Relaxed structures from a DFT study of a Si vacancy near the interface of Si3N4 on Si(001)

They can include metastable forms and reference structures, such as a clean host or a free molecule. Learned potentials proposed many of the starting structures, and made any amorphous part.

A periodic cell (H18N72Si162), relaxed in r2SCAN:
252
Lattice="11.5491 0 0 0 11.5491 0 0.5542 0.4135 28.1478" pbc="T T T"
H 7.302 2.561 -0.001
N 7.005 3.541 0.026
Si 6.565 8.954 0.025
N 6.598 10.644 0.109
N 0.055 4.747 0.33
H 0.372 5.706 0.42
N 4.198 0.152 0.533
Si 9.781 0.435 0.781
Si 2.535 0.141 1.025
N 2.063 1.885 1.033
Si 5.612 3.897 1
Si 9.989 4.514 1.039
Si 9.725 8.454 0.963
Si 2.777 7.787 1.383
Si 5.671 11.434 1.388
Si 5.18 7.897 1.544
Si 9.889 2.381 2.227
Si 5.883 2.033 2.45
Si 9.797 6.402 2.369
Si 2.085 2.89 2.484
Si 5.844 5.851 2.454
Si 9.636 10.218 2.458
Si 2.186 5.66 2.574
Si 2.151 9.864 2.561
Si 5.727 9.732 2.929
Si 7.924 2.239 3.666
Si 7.856 6.096 3.723
Si 3.959 2.167 3.823
Si 0.138 2.407 3.768
Si 0.171 6.162 3.77
Si 0.096 10.014 3.757
Si 7.829 9.909 3.94
Si 4.031 5.914 3.983
Si 3.828 9.877 4.189
Si 0.171 0.4 5.123
Si 7.884 4.143 5.094
Si 7.841 0.36 5.174
Si 11.634 4.253 5.196
Si 7.841 7.941 5.211
Si 0.162 8.063 5.151
Si 3.91 0.34 5.341
Si 4.024 4.021 5.308
Si 3.952 7.862 5.34
Si 9.786 0.313 6.531
Si 9.788 7.951 6.541
Si 1.985 0.314 6.646
Si 5.927 0.323 6.587
Si 2.027 4.122 6.566
Si 5.994 4.1 6.562
Si 9.741 4.162 6.56
Si 2.011 7.944 6.62
Si 5.933 7.945 6.598
Si 9.775 2.232 7.919
Si 5.936 6.018 7.944
Si 5.929 9.889 7.921
Si 9.779 9.888 7.902
Si 2.014 2.237 7.981
Si 5.955 2.219 7.973
Si 2.033 6.02 7.96
Si 9.767 6.055 7.952
Si 2.049 9.876 7.952
Si 3.986 2.22 9.289
Si 7.88 2.21 9.321
Si 11.66 2.218 9.343
Si 3.987 6.026 9.284
Si 7.845 6.034 9.317
Si 11.683 6.003 9.332
Si 11.686 9.832 9.321
Si 3.998 9.855 9.288
Si 7.851 9.853 9.296
Si 11.693 0.241 10.624
Si 3.999 0.25 10.594
Si 7.872 0.252 10.614
Si 3.981 4.131 10.676
Si 7.856 4.134 10.709
Si 11.695 4.125 10.737
Si 3.994 7.919 10.687
Si 7.835 7.917 10.714
Si 11.701 7.895 10.725
Si 5.929 0.271 11.93
Si 2.086 0.25 11.956
Si 5.895 4.131 12.043
Si 9.782 11.72 11.974
Si 2.093 4.124 12.092
Si 9.776 4.117 12.088
Si 9.768 7.844 12.086
Si 2.095 7.885 12.107
Si 5.895 7.89 12.094
Si 9.793 2.104 13.275
Si 5.87 2.17 13.32
Si 2.059 9.896 13.33
Si 5.957 9.915 13.287
Si 2.131 2.144 13.354
Si 9.782 9.798 13.358
Si 2.125 5.974 13.591
Si 5.869 5.958 13.554
Si 9.783 5.966 13.581
Si 7.842 2.05 14.539
Si 11.718 2.044 14.602
Si 4.029 10.039 14.584
Si 7.848 9.763 14.681
Si 11.698 9.796 14.718
Si 4.012 2.213 14.796
Si 7.798 5.872 14.919
Si 11.749 5.946 14.979
Si 4.014 5.949 15.11
Si 7.847 11.739 15.927
Si 4.117 8.23 15.984
Si 11.641 11.736 16.028
Si 4.006 0.293 16.132
Si 7.865 3.767 16.092
Si 11.719 3.809 16.106
Si 7.762 7.886 16.153
Si 11.842 7.987 16.247
Si 3.995 3.817 16.579
H 9.613 9.789 17.149
Si 9.682 0.679 17.296
Si 9.8 3.158 17.288
Si 9.742 8.298 17.305
Si 2.365 8.661 17.419
Si 6.025 11.707 17.389
Si 1.994 11.774 17.413
Si 5.9 8.531 17.485
Si 6.172 3.228 17.66
Si 1.815 3.304 17.741
N 6.071 10.14 18.188
N 2.122 10.229 18.276
N 1.636 1.629 18.49
N 6.28 1.553 18.456
N 2.78 7.418 18.581
N 5.652 7.379 18.768
N 9.819 3.976 18.889
H 6.403 6.7 18.861
H 11.594 7.166 18.921
H 6.807 10.107 18.904
N 6.658 4.322 18.977
N 1.354 4.506 18.96
Si 4.189 6.808 19.448
N 11.15 9.862 19.444
Si 9.943 11.128 19.41
N 4.034 5.073 19.471
Si 1.363 7.306 19.571
Si 9.845 8.682 19.612
Si 8.238 4.035 19.687
Si 11.348 4.219 19.772
Si 1.26 10.118 19.811
Si 0.803 1.345 20.061
N 8.77 10.04 20.129
N 10.69 0.841 20.237
Si 6.427 1.661 20.217
Si 5.385 4.281 20.232
Si 2.488 4.858 20.298
H 10.069 1.62 20.427
N 7.843 2.579 20.622
N 1.639 8.704 20.595
N 5.119 2.676 20.717
N 0.532 2.9 20.676
N 1.754 6.296 20.84
N 1.611 11.509 20.811
H 4.028 10.209 20.852
N 9.327 7.715 20.977
H 6.156 8.626 21.002
N 8.403 5.004 21.104
N 4.171 7.125 21.233
N 10.968 5.037 21.279
N 6.001 0.515 21.485
Si 2.591 7.674 21.563
Si 8.37 9.157 21.593
N 5.787 5.063 21.725
H 6.523 5.757 21.677
Si 9.608 6.106 21.683
N 6.643 9.166 21.716
N 3.102 4.345 21.86
N 4.011 10.338 21.866
Si 8.325 3.541 22.009
Si 11.278 3.467 22.062
Si 4.902 1.746 22.156
Si 2.677 11.416 22.223
Si 4.289 5.656 22.296
Si 5.723 10.519 22.27
N 3.188 1.523 22.387
N 9.819 2.734 22.381
H 11.664 8.609 22.505
H 10.983 11.52 22.706
Si 2.534 3.066 22.877
N 11.352 7.853 23.104
N 0.848 3.055 23.244
N 2.44 7.936 23.166
N 8.981 9.454 23.224
N 9.281 6.366 23.405
N 8.032 3.747 23.728
N 10.878 11.445 23.718
N 8.257 0.885 23.827
N 5.488 1.981 23.798
Si 9.837 8.006 23.832
N 2.097 10.708 23.756
Si 9.146 2.355 23.902
N 4.24 5.84 24.025
Si 1.142 7.319 24.017
N 6.083 10.761 23.981
Si 9.234 11.004 24.142
H 4.462 7.822 24.287
Si 2.697 9.154 24.319
Si 6.627 0.822 24.416
N 3.127 3.435 24.425
N 1.406 5.705 24.352
Si 8.438 5.269 24.49
N 4.338 8.75 24.685
Si 0.765 11.394 24.675
Si 12.025 2.655 24.846
H 0.657 5.219 24.84
Si 2.885 5.067 24.935
N 7.076 6.208 24.933
N 10.319 2.461 25.074
Si 4.53 2.708 25.08
Si 5.536 5.528 25.101
Si 5.605 9.693 25.265
N 1.334 1.32 25.355
N 1.441 8.379 25.366
N 10.1 8.305 25.559
N 8.822 10.767 25.819
N 5.331 4.007 25.857
N 9.252 4.877 25.991
N 0.514 3.873 26.057
N 11.806 10.64 26.079
N 6.634 0.963 26.157
Si 11.657 8.961 26.25
N 3.968 1.591 26.259
Si 10.37 3.641 26.286
N 7.008 8.774 26.273
Si 8.832 9.162 26.345
Si 6.804 7.009 26.472
N 4.835 10.49 26.524
N 5.238 6.412 26.632
Si 2.322 1.416 26.738
N 2.945 5.009 26.727
Si 5.117 0.548 26.975
H 4.07 9.994 26.962
Si 8.063 11.897 27.001
Si 4.636 4.896 27.259
Si 1.54 4.231 27.382
H 10.191 3.217 27.666
Si 8.724 5.091 27.663
N 7.866 6.555 27.698
N 9.127 1.27 27.845
Si 12.032 10.975 27.762
N 2.148 11.578 27.79
N 1.868 2.633 27.952
N 11.607 9.189 28.008
H 8.41 7.309 28.105
H 2.937 8.28 28.095
N 8.848 8.99 28.063

A periodic cell (H18N72Si162), relaxed in r2SCAN:
252
Lattice="11.5491 0 0 0 11.5491 0 0.5542 0.4135 28.1478" pbc="T T T"
N 1.467 2.379 0.029
N 6.61 3.725 -0.003
Si 6.635 8.997 0.047
N 6.609 10.68 0.116
N 11.454 4.751 0.351
H 0.16 5.73 0.416
N 4.179 0.158 0.564
Si 9.762 0.414 0.764
N 3.873 4.587 0.881
Si 9.757 8.425 0.953
Si 9.845 4.461 1.059
Si 3.017 7.855 1.225
Si 2.559 11.393 1.155
Si 5.564 4.063 1.351
Si 5.69 11.484 1.391
Si 5.355 7.94 1.584
Si 1.846 1.95 1.811
Si 2.841 5.682 2.047
Si 9.803 2.321 2.221
Si 9.902 6.374 2.362
Si 9.674 10.178 2.449
Si 5.898 2.036 2.507
Si 6.113 5.979 2.603
Si 2.22 9.613 2.593
Si 5.796 9.788 2.949
Si 0.182 2.196 3.544
Si 0.454 5.996 3.491
Si 3.831 2.097 3.616
Si 7.922 2.195 3.707
Si 0.14 9.86 3.722
Si 8.072 6.123 3.836
Si 4.2 5.904 3.942
Si 7.895 9.892 3.959
Si 3.892 9.816 4.201
Si 0.215 0.279 5.044
Si 0.259 4.108 4.956
Si 0.273 7.868 5.032
Si 7.964 4.108 5.1
Si 7.887 0.327 5.198
Si 4.048 3.93 5.151
Si 3.905 0.33 5.252
Si 4.013 7.81 5.34
Si 7.936 7.953 5.272
Si 9.905 4.079 6.431
Si 5.93 0.288 6.537
Si 9.857 0.25 6.502
Si 6.01 4.042 6.48
Si 2.096 4.06 6.468
Si 9.918 7.875 6.511
Si 2.014 0.263 6.594
Si 2.057 7.883 6.583
Si 5.991 7.89 6.601
Si 2.061 2.195 7.92
Si 5.987 2.182 7.925
Si 9.865 2.189 7.862
Si 2.077 5.947 7.901
Si 5.97 5.943 7.905
Si 9.856 5.96 7.881
Si 2.084 9.829 7.911
Si 9.872 9.826 7.868
Si 5.953 9.856 7.889
Si 4.02 5.975 9.248
Si 7.907 5.956 9.247
Si 7.905 9.806 9.236
Si 4.022 2.183 9.251
Si 7.936 2.176 9.251
Si 11.722 2.186 9.312
Si 0.191 5.953 9.299
Si 0.195 9.801 9.312
Si 4.027 9.817 9.26
Si 4.029 0.218 10.567
Si 7.918 0.216 10.558
Si 11.74 0.215 10.607
Si 7.878 7.861 10.649
Si 4.011 4.09 10.651
Si 7.898 4.084 10.671
Si 11.737 4.087 10.718
Si 4.022 7.876 10.653
Si 11.742 7.852 10.698
Si 2.123 0.229 11.947
Si 5.97 0.243 11.891
Si 9.814 11.699 11.946
Si 5.93 4.098 12.013
Si 5.935 7.854 12.049
Si 2.128 4.096 12.079
Si 9.809 4.086 12.063
Si 9.796 7.813 12.053
Si 2.128 7.855 12.089
Si 2.155 2.123 13.35
Si 5.896 2.142 13.299
Si 9.813 2.08 13.261
Si 9.8 9.774 13.331
Si 2.084 9.871 13.316
Si 5.985 9.886 13.254
Si 5.895 5.933 13.527
Si 9.803 5.941 13.559
Si 2.148 5.951 13.579
Si 7.86 2.037 14.533
Si 11.735 2.037 14.596
Si 4.056 10.023 14.568
Si 7.865 9.75 14.668
Si 11.713 9.785 14.701
Si 4.036 2.197 14.789
Si 7.816 5.856 14.907
Si 11.765 5.935 14.967
Si 4.035 5.938 15.095
Si 7.849 11.73 15.926
Si 4.124 8.222 15.98
Si 11.647 11.728 16.019
Si 4.015 0.281 16.129
Si 7.864 3.753 16.094
Si 11.717 3.803 16.107
Si 7.768 7.873 16.145
Si 11.844 7.981 16.24
Si 3.998 3.809 16.575
H 9.614 9.783 17.146
Si 9.688 0.675 17.29
Si 9.798 3.157 17.299
Si 9.744 8.293 17.308
Si 2.364 8.665 17.416
Si 6.027 11.704 17.401
Si 1.991 11.778 17.415
Si 5.903 8.523 17.485
Si 6.164 3.225 17.673
Si 1.805 3.306 17.752
N 6.079 10.131 18.188
N 2.113 10.235 18.277
N 6.263 1.55 18.48
N 1.623 1.633 18.498
N 2.775 7.421 18.578
N 5.646 7.375 18.772
N 9.809 3.975 18.905
H 6.395 6.695 18.872
H 11.588 7.17 18.917
H 6.814 10.096 18.906
N 6.645 4.328 18.987
N 1.338 4.502 18.979
Si 9.932 11.137 19.41
N 4.017 5.081 19.49
Si 4.179 6.814 19.455
N 11.137 9.871 19.457
Si 1.356 7.313 19.565
Si 9.827 8.69 19.622
Si 8.225 4.043 19.701
Si 11.333 4.224 19.802
Si 1.25 10.13 19.814
Si 0.787 1.355 20.075
N 8.751 10.053 20.124
N 10.672 0.854 20.24
Si 6.398 1.68 20.247
Si 5.372 4.299 20.247
Si 2.47 4.863 20.316
H 10.049 1.633 20.427
N 7.819 2.595 20.642
N 1.633 8.713 20.584
N 5.094 2.701 20.743
N 0.517 2.906 20.709
N 1.739 6.309 20.843
N 1.598 11.521 20.824
H 4 10.226 20.883
N 9.296 7.732 20.993
H 6.119 8.659 21.044
N 8.384 5.02 21.116
N 4.156 7.137 21.242
N 10.948 5.044 21.311
N 5.979 0.563 21.545
Si 2.576 7.69 21.559
Si 8.347 9.19 21.598
N 5.763 5.08 21.747
H 6.489 5.784 21.704
Si 9.582 6.122 21.71
N 6.621 9.213 21.737
N 3.067 4.354 21.888
N 3.987 10.368 21.895
Si 8.296 3.561 22.026
Si 11.255 3.467 22.098
Si 4.878 1.801 22.208
Si 4.258 5.667 22.314
Si 5.697 10.562 22.303
Si 2.654 11.445 22.25
N 3.166 1.549 22.421
N 9.786 2.755 22.407
H 11.607 8.649 22.476
H 11.005 11.587 22.765
Si 2.49 3.077 22.914
N 11.307 7.888 23.075
N 2.407 7.979 23.155
N 8.968 9.503 23.224
N 0.807 3.022 23.292
N 9.232 6.392 23.441
N 7.99 3.775 23.742
Si 9.806 8.04 23.832
N 2.077 10.763 23.799
N 10.874 11.509 23.774
N 8.218 0.929 23.85
N 5.438 2.065 23.871
Si 9.112 2.391 23.93
N 4.169 5.86 24.039
Si 1.097 7.354 23.984
N 6.05 10.819 24.008
Si 9.217 11.055 24.148
N 1.302 5.721 24.27
H 4.445 7.869 24.278
Si 2.67 9.186 24.322
Si 6.586 0.884 24.448
N 3.05 3.469 24.471
Si 8.364 5.288 24.525
N 4.318 8.795 24.676
H 0.548 5.268 24.78
Si 0.762 11.456 24.752
Si 11.988 2.675 24.919
Si 2.768 5.114 24.915
N 6.99 6.212 24.976
N 10.272 2.498 25.11
Si 4.449 2.777 25.172
Si 5.432 5.581 25.168
Si 5.581 9.736 25.277
N 1.419 8.383 25.351
N 1.291 1.37 25.533
N 10.09 8.33 25.551
N 8.796 10.802 25.812
N 5.129 4.12 26.021
N 11.992 3.906 26.11
N 9.119 4.85 26.058
N 11.794 10.64 26.113
N 6.601 1.014 26.192
N 3.92 1.631 26.328
Si 10.298 3.661 26.341
N 7 8.823 26.272
Si 11.653 8.962 26.254
Si 8.828 9.197 26.325
Si 6.737 7.075 26.491
N 4.805 10.526 26.532
N 5.138 6.555 26.64
N 2.738 5.19 26.689
Si 2.31 1.495 26.938
Si 5.077 0.577 27.002
H 4.048 10.018 26.969
Si 8.048 11.93 26.995
Si 4.35 5.168 27.299
Si 1.461 4.279 27.436
H 10.162 3.241 27.728
Si 8.526 5.096 27.705
N 7.811 6.631 27.71
N 9.14 1.283 27.816
Si 12.027 10.953 27.792
H 7.229 3.149 27.923
H 3.189 8.469 27.95
N 2.131 11.571 27.866
H 8.434 7.361 28.038
N 8.898 9.027 28.038
N 11.65 9.156 28.017

A periodic cell (H18N72Si162, charge +1, net moment 1 μB), relaxed in r2SCAN:
252
Lattice="11.5491 0 0 0 11.5491 0 0.5542 0.4135 28.1478" pbc="T T T"
Si 6.551 8.968 0.021
N 6.476 10.672 0.027
N 4.161 0.232 0.527
N 3.877 3.77 0.455
N 11.535 4.64 0.452
Si 9.707 0.439 0.813
N 2.436 3.437 0.769
Si 9.711 8.472 0.966
Si 2.515 0.184 1.135
Si 9.876 4.441 1.083
H 0.478 5.163 1.181
Si 5.493 3.795 1.251
Si 2.816 8.015 1.316
Si 5.64 11.446 1.396
Si 5.19 7.905 1.533
Si 2.197 2.275 2.156
Si 9.851 2.345 2.284
Si 9.743 6.401 2.34
Si 5.818 5.863 2.487
Si 9.626 10.214 2.477
Si 5.966 1.949 2.571
Si 2.149 6.197 2.606
Si 2.143 9.902 2.559
Si 5.726 9.732 2.921
Si 0.247 2.346 3.62
Si 7.832 6.114 3.74
Si 3.969 2.139 3.814
Si 7.964 2.197 3.769
Si 0.105 6.244 3.765
Si 0.09 10.017 3.763
Si 4.001 5.969 3.981
Si 7.818 9.917 3.955
Si 3.83 9.89 4.186
Si 0.192 0.409 5.101
Si 0.164 4.228 5.066
Si 7.89 4.155 5.104
Si 7.857 0.332 5.241
Si 7.827 7.953 5.231
Si 0.118 8.097 5.189
Si 3.999 4.031 5.251
Si 3.915 0.339 5.352
Si 3.947 7.891 5.364
Si 9.82 0.31 6.547
Si 2.032 4.125 6.536
Si 5.973 4.113 6.531
Si 9.807 4.151 6.485
Si 1.988 0.312 6.646
Si 5.924 0.322 6.612
Si 1.995 7.954 6.623
Si 5.925 7.964 6.62
Si 9.764 7.974 6.574
Si 9.795 2.249 7.899
Si 2.033 6.017 7.945
Si 5.932 6.017 7.936
Si 9.794 6.035 7.921
Si 5.927 9.898 7.949
Si 9.788 9.9 7.933
Si 2.015 2.245 7.966
Si 5.947 2.24 7.963
Si 2.043 9.881 7.962
Si 3.982 2.228 9.283
Si 7.886 2.229 9.297
Si 11.668 2.226 9.337
Si 3.985 6.026 9.278
Si 7.86 6.019 9.289
Si 11.692 6.002 9.326
Si 11.693 9.833 9.341
Si 3.992 9.858 9.3
Si 7.854 9.867 9.311
Si 3.997 0.261 10.596
Si 7.872 0.274 10.609
Si 11.697 0.251 10.626
Si 3.98 4.134 10.675
Si 7.861 4.137 10.702
Si 11.701 4.128 10.736
Si 3.993 7.916 10.687
Si 7.848 7.907 10.697
Si 11.71 7.889 10.729
Si 5.931 0.282 11.927
Si 9.782 0.182 11.97
Si 2.086 0.258 11.961
Si 5.899 4.132 12.037
Si 2.095 4.126 12.095
Si 9.78 4.12 12.082
Si 9.773 7.84 12.081
Si 2.1 7.881 12.114
Si 5.905 7.885 12.082
Si 9.796 2.11 13.274
Si 5.873 2.176 13.324
Si 9.783 9.8 13.345
Si 2.061 9.899 13.329
Si 5.964 9.916 13.274
Si 2.132 2.149 13.361
Si 5.874 5.957 13.549
Si 2.129 5.972 13.597
Si 9.787 5.965 13.578
Si 7.847 2.055 14.542
Si 11.716 2.046 14.606
Si 4.036 10.041 14.577
Si 7.853 9.763 14.672
Si 11.695 9.796 14.712
Si 4.016 2.214 14.801
Si 7.803 5.872 14.916
Si 11.749 5.943 14.981
Si 4.02 5.947 15.11
Si 7.852 11.738 15.922
Si 4.12 8.231 15.975
Si 11.638 11.733 16.027
Si 4.01 0.293 16.134
Si 7.879 3.772 16.096
Si 11.716 3.807 16.113
Si 7.763 7.887 16.145
Si 11.834 7.986 16.243
Si 4.004 3.814 16.586
H 9.604 9.785 17.175
Si 9.681 0.673 17.302
Si 9.804 3.153 17.307
Si 9.737 8.292 17.311
Si 2.36 8.655 17.404
Si 6.034 11.704 17.385
Si 1.991 11.767 17.411
Si 5.902 8.533 17.476
Si 6.192 3.227 17.661
Si 1.815 3.291 17.738
N 6.076 10.138 18.187
N 2.113 10.219 18.269
N 6.308 1.549 18.454
N 1.628 1.621 18.493
N 2.776 7.411 18.569
H 6.405 6.696 18.848
N 5.655 7.377 18.759
N 9.825 3.958 18.921
H 11.589 7.156 18.915
H 6.816 10.1 18.899
N 6.681 4.311 18.994
N 1.35 4.482 18.967
Si 4.19 6.808 19.429
Si 9.936 11.114 19.415
N 4.041 5.071 19.463
N 11.14 9.845 19.456
Si 1.361 7.297 19.557
Si 9.838 8.66 19.625
Si 8.249 4.021 19.726
Si 11.355 4.202 19.797
Si 1.252 10.101 19.799
Si 0.797 1.336 20.061
N 8.765 10.022 20.144
N 10.685 0.83 20.247
Si 6.441 1.656 20.21
Si 5.392 4.275 20.22
Si 2.492 4.85 20.279
H 10.062 1.612 20.418
N 1.636 8.693 20.593
N 7.852 2.563 20.661
N 5.117 2.667 20.692
N 0.548 2.884 20.713
N 1.75 6.282 20.825
H 4.035 10.169 20.836
N 1.604 11.494 20.798
N 9.313 7.692 21
H 6.132 8.609 21.016
N 8.414 4.977 21.158
N 4.166 7.126 21.218
N 10.979 5.027 21.303
N 6.002 0.509 21.476
Si 2.579 7.654 21.552
Si 8.353 9.135 21.594
N 5.789 5.051 21.72
H 6.544 5.724 21.676
Si 9.618 6.088 21.717
N 6.627 9.151 21.724
N 3.103 4.34 21.844
N 4.013 10.322 21.847
Si 4.892 1.739 22.121
Si 8.345 3.507 22.055
Si 11.294 3.468 22.095
Si 2.675 11.393 22.186
Si 4.293 5.661 22.261
Si 5.72 10.519 22.254
N 3.183 1.503 22.378
N 9.849 2.717 22.426
H 11.642 8.664 22.516
H 10.915 11.537 22.656
Si 2.526 3.056 22.845
N 11.326 7.893 23.095
N 2.424 7.872 23.167
N 8.937 9.437 23.241
N 0.86 3.093 23.293
N 9.329 6.339 23.461
N 2.076 10.642 23.698
N 10.838 11.419 23.668
N 8.278 0.908 23.845
N 5.493 2.006 23.756
N 8.078 3.726 23.791
Si 9.821 8.007 23.847
Si 9.216 2.357 23.962
N 4.227 5.861 23.987
Si 1.092 7.314 24.006
N 6.075 10.792 23.971
Si 9.2 10.992 24.124
H 4.487 7.833 24.24
N 1.3 5.685 24.35
Si 2.69 9.11 24.296
Si 6.633 0.857 24.385
N 3.117 3.443 24.395
Si 8.492 5.233 24.556
Si 0.73 11.329 24.573
N 4.34 8.748 24.659
Si 2.833 5.09 24.849
Si 0.582 2.669 24.917
H 0.585 5.27 24.935
Si 4.551 2.758 25.011
Si 5.553 5.563 25.044
N 7.12 6.195 24.956
N 10.42 2.478 25.133
N 1.427 1.239 25.171
Si 5.582 9.72 25.242
N 1.421 8.374 25.356
N 10.095 8.329 25.574
N 5.319 4.049 25.794
N 8.813 10.783 25.81
N 6.641 1.022 26.126
N 9.279 4.784 26.097
N 11.835 10.669 26.054
N 4.024 1.639 26.239
N 6.984 8.797 26.274
Si 11.657 8.981 26.255
Si 8.82 9.186 26.347
Si 2.482 1.083 26.427
N 0.674 3.637 26.368
Si 10.448 3.56 26.445
Si 6.814 7.022 26.477
N 4.743 10.556 26.453
N 2.894 5.123 26.588
N 5.246 6.432 26.612
Si 5.186 0.562 27.006
Si 8.043 11.912 26.974
Si 4.525 4.953 27.091
H 4.222 9.953 27.079
Si 1.742 4.358 27.601
Si 8.593 5.049 27.714
N 7.893 6.596 27.696
Si 11.934 11.05 27.748
H 7.337 3.098 27.828
H 10.214 3.169 27.823
N 2.041 11.833 27.831
N 9.076 1.271 27.855
H 2.949 8.446 28.034
N 11.583 9.261 28.003
N 7.218 4.072 28.101
H 8.481 7.329 28.07
N 8.832 9.057 28.067
